Relaxed structures: P4/nmm LaCuOS(102) on F-43m CdS(110)

1 cell of LaCuOS(102) on 2 of CdS(110), with [010] along [1-10]; the film is strained by +4.5% and +1.1% in the plane and −2.0% along its normal. The learned potential PET-MAD placed the film on the substrate, for up to three pairs of terminations. DFT then relaxed up to 6 Å on each side of the interface, with the rest of the substrate held and the rest of the film rigid, and the same atoms of each slab alone.

The interface (22 Cd, 14 Cu, 14 La, 14 O and 36 S atoms), relaxed in r2SCAN+rVV10:
100
Lattice="4.1451 0 0 0 11.7241 0 0 0 56" pbc="T T F"
S 2.08 1.59 7.434
S 2.08 7.452 7.434
Cd 0.007 0.443 8.083
Cd 0.007 6.305 8.083
Cd 2.078 2.964 9.531
Cd 2.078 8.827 9.531
S 0.005 4.418 9.7
S 0.005 10.28 9.7
S 2.076 1.511 11.672
S 2.076 7.373 11.672
Cd 0.003 0.048 11.766
Cd 0.003 5.91 11.766
Cd 2.072 2.931 13.776
S 0 4.396 13.776
Cd 2.072 8.793 13.776
S 0 10.258 13.776
Cd 0 0 15.849
S 2.072 1.466 15.849
Cd 0 5.862 15.849
S 2.072 7.327 15.849
Cd 2.072 2.931 17.921
S 0 4.396 17.921
Cd 2.072 8.793 17.921
S 0 10.258 17.921
Cd 0 0 19.994
S 2.072 1.466 19.994
Cd 0 5.862 19.994
S 2.072 7.327 19.994
Cd 2.072 2.931 22.067
S 0 4.396 22.067
Cd 2.072 8.793 22.067
S 0 10.258 22.067
S 2.069 1.216 23.973
Cd 4.143 6.105 23.972
S 2.071 7.532 24.27
Cd 4.141 11.501 24.282
S 4.141 4.268 25.698
Cd 2.069 2.845 25.834
Cd 2.065 8.789 26.578
S 4.137 10.332 26.583
Cd 4.128 5.35 27.858
S 2.066 2.01 28.17
Cd 4.136 0.569 28.279
S 2.058 6.9 28.283
O 4.128 4.588 29.973
Cu 4.123 10.578 30.697
La 2.039 3.689 30.767
La 4.132 6.903 30.756
S 0.059 1.139 30.945
S 2.07 9.565 31.02
O 2.066 5.917 31.526
Cu 2.043 0.136 31.8
O 4.134 7.266 33.035
Cu 3.644 1.745 33.141
S 0.053 3.895 33.484
La 4.128 9.546 33.664
La 2.066 6.35 33.868
S 2.092 0.385 34.113
Cu 1.655 2.635 34.549
O 2.057 8.632 34.474
Cu 4.128 4.163 35.929
O 4.126 9.985 35.933
S 4.126 6.484 36.438
La 4.128 0.534 36.474
S 2.053 3.165 36.816
La 2.053 9.111 36.78
Cu 2.053 5.494 37.327
O 2.054 11.389 37.32
O 4.126 1.001 38.769
Cu 4.128 6.903 38.765
La 4.128 3.274 39.31
S 4.126 9.224 39.274
La 2.053 0.127 39.616
S 2.053 5.905 39.652
O 2.054 2.405 40.156
Cu 2.053 8.233 40.162
O 4.126 3.741 41.605
Cu 4.128 9.643 41.601
S 4.126 0.239 42.11
La 4.128 6.013 42.146
La 2.053 2.866 42.452
S 2.053 8.645 42.488
O 2.054 5.145 42.992
Cu 2.053 10.973 42.998
Cu 4.137 0.69 44.45
O 4.125 6.527 44.43
S 4.133 3.007 44.873
La 4.125 8.809 44.934
La 2.051 5.627 45.263
S 2.064 11.379 45.313
Cu 2.057 1.986 45.806
O 2.053 7.95 45.807
Cu 4.123 3.285 47.192
O 4.125 9.277 47.282
S 4.13 5.702 47.857
La 4.117 11.562 47.888
La 2.05 8.444 48.026
S 2.053 2.282 48.111
Cu 2.055 4.579 48.142
O 2.054 10.668 48.623

The strained slab of P4/nmm LaCuOS(102) alone (14 Cu, 14 La, 14 O and 14 S atoms), relaxed in r2SCAN+rVV10:
56
Lattice="4.1451 0 0 0 11.7241 0 0 0 32" pbc="T T F"
O 4.094 4.608 6.727
S 4.081 1.284 7.229
Cu 3.279 11.011 7.327
La 4.115 6.834 7.446
La 1.994 3.74 7.451
S 2.148 9.228 7.7
O 2.047 5.927 8.157
Cu 1.459 0.427 8.569
Cu 3.606 1.708 9.492
O 4.136 7.171 9.698
S 0.016 3.838 10.125
La 4.122 9.487 10.208
La 2.059 6.313 10.541
S 2.132 0.361 10.668
Cu 1.741 2.634 11.088
O 2.055 8.596 11.076
Cu 4.128 4.159 12.505
O 4.127 9.981 12.509
La 4.128 0.53 13.049
S 4.127 6.48 13.014
S 2.054 3.161 13.391
La 2.054 9.107 13.355
Cu 2.054 5.49 13.902
O 2.055 11.385 13.896
O 4.127 0.997 15.345
Cu 4.128 6.899 15.341
S 4.127 9.22 15.85
La 4.128 3.27 15.885
La 2.054 0.123 16.191
S 2.054 5.901 16.227
O 2.055 2.401 16.732
Cu 2.054 8.229 16.738
O 4.127 3.737 18.181
Cu 4.128 9.639 18.177
S 4.127 0.236 18.685
La 4.128 6.009 18.721
La 2.054 2.862 19.027
S 2.054 8.641 19.063
O 2.055 5.141 19.568
Cu 2.054 10.969 19.574
Cu 4.138 0.686 21.025
O 4.126 6.523 21.005
S 4.133 3.003 21.448
La 4.125 8.805 21.509
La 2.051 5.623 21.838
S 2.065 11.375 21.889
Cu 2.057 1.982 22.381
O 2.054 7.946 22.383
Cu 4.124 3.281 23.768
O 4.126 9.274 23.858
S 4.13 5.698 24.432
La 4.117 11.559 24.464
La 2.051 8.44 24.601
S 2.053 2.278 24.687
Cu 2.055 4.575 24.717
O 2.055 10.664 25.198
